Relaxed structures: Fm-3m Au(111) on Ibam SiSe2(110)

18 cells of Au(111) on 4 of SiSe2(110), with [4-3-1] along [1-1-3]; the film is strained by +2.0% and −1.1% in the plane and −0.7% along its normal. The learned potential PET-MAD placed the film on the substrate, for up to three pairs of terminations. DFT then relaxed up to 6 Å on each side of the interface, with the rest of the substrate held and the rest of the film rigid, and the same atoms of each slab alone.

The interface (Au90Se64Si32), relaxed in r2SCAN+rVV10:
186
Lattice="-8.7762 5.68 0 -5.8508 -11.3601 0 0 0 44.8" pbc="T T F"
Se -5.868 -7.787 7.077
Se -8.794 -2.107 7.077
Se -2.943 -2.107 7.077
Se -5.868 3.573 7.077
Se -8.796 -5.8 8.416
Se -11.721 -0.119 8.416
Se -5.87 -0.119 8.416
Se -8.796 5.561 8.416
Si -10.257 -7.507 8.8
Si -7.332 -7.507 8.799
Si -4.407 -7.507 8.8
Si -10.257 -1.827 8.799
Si -7.332 -1.827 8.8
Si -4.406 -1.827 8.799
Si -1.481 -1.827 8.8
Si -7.332 3.853 8.799
Se -8.797 -9.222 9.152
Se -11.722 -3.542 9.152
Se -5.872 -3.542 9.152
Se -8.797 2.138 9.152
Se -11.72 -7.226 10.528
Se -5.869 -7.226 10.528
Se -8.794 -1.546 10.528
Se -2.943 -1.546 10.528
Se -5.851 -11.023 12.197
Se -8.776 -5.343 12.197
Se -2.925 -5.343 12.197
Se -5.851 0.337 12.197
Se -8.776 -8.992 13.462
Se -11.701 -3.312 13.462
Se -5.851 -3.312 13.462
Se -8.776 2.368 13.462
Si -13.164 -5.006 13.918
Si -10.239 -5.006 13.918
Si -7.313 -5.006 13.918
Si -4.388 -5.006 13.918
Si -10.239 0.674 13.918
Si -7.314 0.674 13.918
Si -4.388 0.674 13.918
Si -1.463 0.674 13.918
Se -11.702 -6.699 14.374
Se -5.851 -6.699 14.374
Se -8.776 -1.019 14.374
Se -2.925 -1.019 14.374
Se -5.851 -10.349 15.639
Se -8.776 -4.669 15.639
Se -2.925 -4.669 15.639
Se -5.851 1.011 15.639
Se -8.776 -8.52 17.296
Se -11.701 -2.84 17.296
Se -5.851 -2.84 17.296
Se -8.776 2.84 17.296
Se -11.701 -6.489 18.561
Se -5.851 -6.489 18.561
Se -8.776 -0.809 18.561
Se -2.925 -0.809 18.561
Si -10.239 -8.183 19.017
Si -7.314 -8.183 19.017
Si -4.388 -8.183 19.017
Si -10.239 -2.503 19.017
Si -7.314 -2.503 19.017
Si -4.388 -2.503 19.017
Si -1.463 -2.503 19.017
Si -7.314 3.177 19.017
Se -5.851 -9.877 19.473
Se -8.776 -4.196 19.473
Se -2.925 -4.196 19.473
Se -5.851 1.484 19.473
Se -8.776 -7.846 20.738
Se -11.701 -2.166 20.738
Se -5.851 -2.166 20.738
Se -8.776 3.514 20.738
Se -11.721 -6.072 22.328
Se -5.802 -6.03 22.272
Se -8.76 -0.375 22.28
Se -2.857 -0.327 22.321
Se -8.771 -3.958 23.501
Se -2.851 -3.949 23.585
Se -5.854 1.727 23.562
Se -5.811 -9.626 23.666
Si -10.198 -5.667 23.989
Si -7.299 -5.634 23.957
Si -4.346 -5.621 23.991
Si -10.222 -0.014 24.006
Si -7.265 -0.014 23.977
Si -4.371 0.049 23.992
Si -13.145 -5.663 24.076
Si -1.426 0.038 24.072
Se -8.719 -7.33 24.517
Se -11.716 -1.652 24.549
Se -5.785 -1.672 24.485
Se -8.763 4.03 24.633
Se -5.836 -5.101 25.637
Se -11.623 -5.216 25.729
Se -8.73 0.277 25.711
Se -2.945 0.507 25.73
Au -7.041 -10.034 28.292
Au -4.784 -8.219 28.275
Au -7.574 -7.25 28.261
Au -10.3 -6.309 28.303
Au -13.145 -5.376 28.317
Au -5.265 -5.378 28.337
Au -8.084 -4.422 28.276
Au -3.018 -3.486 28.259
Au -10.786 -3.409 28.3
Au -5.782 -2.501 28.273
Au -8.514 -1.595 28.294
Au -3.519 -0.689 28.29
Au -11.304 -0.62 28.267
Au -6.243 0.342 28.284
Au -9.035 1.343 28.342
Au -4.004 2.231 28.305
Au -6.738 3.164 28.277
Au -9.512 4.144 28.257
Au -11.466 -5.017 30.644
Au -6.436 -4.071 30.646
Au -9.682 -0.288 30.647
Au -1.881 -0.279 30.64
Au -5.448 -9.757 30.68
Au -8.22 -8.813 30.655
Au -10.988 -7.852 30.667
Au -5.952 -6.92 30.655
Au -8.698 -5.971 30.661
Au -3.665 -5.025 30.662
Au -9.19 -3.13 30.673
Au -11.959 -2.18 30.655
Au -4.158 -2.189 30.654
Au -6.919 -1.227 30.654
Au -4.629 0.655 30.659
Au -7.399 1.595 30.663
Au -10.181 2.568 30.658
Au -7.895 4.432 30.66
Au -6.597 -8.48 32.987
Au -9.36 -7.533 32.987
Au -12.123 -6.587 32.987
Au -4.322 -6.587 32.987
Au -7.085 -5.64 32.987
Au -9.848 -4.693 32.987
Au -12.611 -3.747 32.987
Au -4.809 -3.747 32.987
Au -7.572 -2.8 32.987
Au -10.335 -1.853 32.987
Au -2.534 -1.853 32.987
Au -5.297 -0.906 32.987
Au -8.06 0.04 32.987
Au -0.259 0.04 32.987
Au -10.823 0.987 32.987
Au -3.022 0.987 32.987
Au -5.785 1.933 32.987
Au -8.547 2.88 32.987
Au -7.202 -10.052 35.341
Au -4.926 -8.159 35.341
Au -7.689 -7.212 35.341
Au -10.452 -6.265 35.341
Au -13.215 -5.319 35.341
Au -5.414 -5.319 35.341
Au -8.177 -4.372 35.341
Au -10.94 -3.425 35.341
Au -3.139 -3.425 35.341
Au -5.902 -2.478 35.341
Au -8.664 -1.532 35.341
Au -0.863 -1.532 35.341
Au -11.427 -0.585 35.341
Au -3.626 -0.585 35.341
Au -6.389 0.361 35.341
Au -9.152 1.308 35.341
Au -4.114 2.255 35.341
Au -6.877 3.201 35.341
Au -5.531 -9.737 37.75
Au -8.294 -8.79 37.75
Au -11.056 -7.844 37.75
Au -6.018 -6.897 37.75
Au -8.781 -5.95 37.75
Au -11.544 -5.004 37.75
Au -3.743 -5.004 37.75
Au -6.506 -4.057 37.75
Au -9.269 -3.11 37.75
Au -12.032 -2.164 37.75
Au -4.231 -2.164 37.75
Au -6.993 -1.217 37.75
Au -9.756 -0.27 37.75
Au -1.955 -0.27 37.75
Au -4.718 0.676 37.75
Au -7.481 1.623 37.75
Au -10.244 2.57 37.75
Au -7.969 4.463 37.75

The strained slab of Fm-3m Au(111) alone (Au90), relaxed in r2SCAN+rVV10:
90
Lattice="-8.7762 5.68 0 -5.8508 -11.3601 0 0 0 23.04" pbc="T T F"
Au -7.037 -10.097 6.834
Au -4.762 -8.203 6.834
Au -7.525 -7.257 6.834
Au -10.288 -6.31 6.834
Au -13.05 -5.364 6.834
Au -5.248 -5.363 6.834
Au -8.012 -4.417 6.834
Au -10.775 -3.471 6.834
Au -2.973 -3.47 6.834
Au -5.737 -2.523 6.834
Au -8.5 -1.577 6.834
Au -11.262 -0.631 6.834
Au -3.461 -0.63 6.834
Au -6.224 0.317 6.834
Au -8.987 1.263 6.834
Au -3.949 2.21 6.834
Au -6.712 3.156 6.834
Au -9.475 4.103 6.834
Au -5.407 -9.766 9.2
Au -8.169 -8.82 9.2
Au -10.932 -7.873 9.2
Au -5.894 -6.926 9.2
Au -8.657 -5.98 9.2
Au -11.42 -5.033 9.2
Au -3.619 -5.033 9.201
Au -6.381 -4.086 9.2
Au -9.144 -3.14 9.2
Au -11.907 -2.193 9.2
Au -4.106 -2.193 9.2
Au -6.869 -1.246 9.2
Au -9.632 -0.3 9.2
Au -1.831 -0.3 9.2
Au -4.594 0.647 9.2
Au -7.357 1.594 9.2
Au -10.119 2.54 9.2
Au -7.844 4.434 9.2
Au -6.542 -8.486 11.525
Au -9.305 -7.54 11.525
Au -12.068 -6.593 11.525
Au -4.266 -6.593 11.525
Au -7.029 -5.646 11.525
Au -9.792 -4.699 11.525
Au -12.555 -3.753 11.525
Au -4.754 -3.753 11.525
Au -7.517 -2.806 11.525
Au -10.28 -1.859 11.525
Au -2.479 -1.859 11.525
Au -5.242 -0.913 11.525
Au -8.005 0.034 11.525
Au -0.203 0.034 11.525
Au -10.767 0.981 11.525
Au -2.966 0.981 11.525
Au -5.729 1.927 11.525
Au -8.492 2.874 11.525
Au -7.146 -10.058 13.879
Au -4.871 -8.165 13.879
Au -7.634 -7.218 13.879
Au -10.397 -6.271 13.879
Au -13.159 -5.325 13.879
Au -5.358 -5.325 13.879
Au -8.121 -4.378 13.879
Au -10.884 -3.431 13.879
Au -3.083 -3.431 13.879
Au -5.846 -2.485 13.879
Au -8.609 -1.538 13.879
Au -0.808 -1.538 13.879
Au -11.372 -0.591 13.879
Au -3.571 -0.591 13.879
Au -6.334 0.355 13.879
Au -9.096 1.302 13.879
Au -4.058 2.249 13.879
Au -6.821 3.195 13.879
Au -5.475 -9.743 16.287
Au -8.238 -8.796 16.287
Au -11.001 -7.85 16.287
Au -5.963 -6.903 16.287
Au -8.726 -5.957 16.287
Au -11.489 -5.01 16.287
Au -3.688 -5.01 16.287
Au -6.45 -4.063 16.287
Au -9.213 -3.117 16.287
Au -11.976 -2.17 16.287
Au -4.175 -2.17 16.287
Au -6.938 -1.223 16.287
Au -9.701 -0.276 16.287
Au -1.9 -0.276 16.287
Au -4.663 0.67 16.287
Au -7.425 1.617 16.287
Au -10.188 2.564 16.287
Au -7.913 4.457 16.287
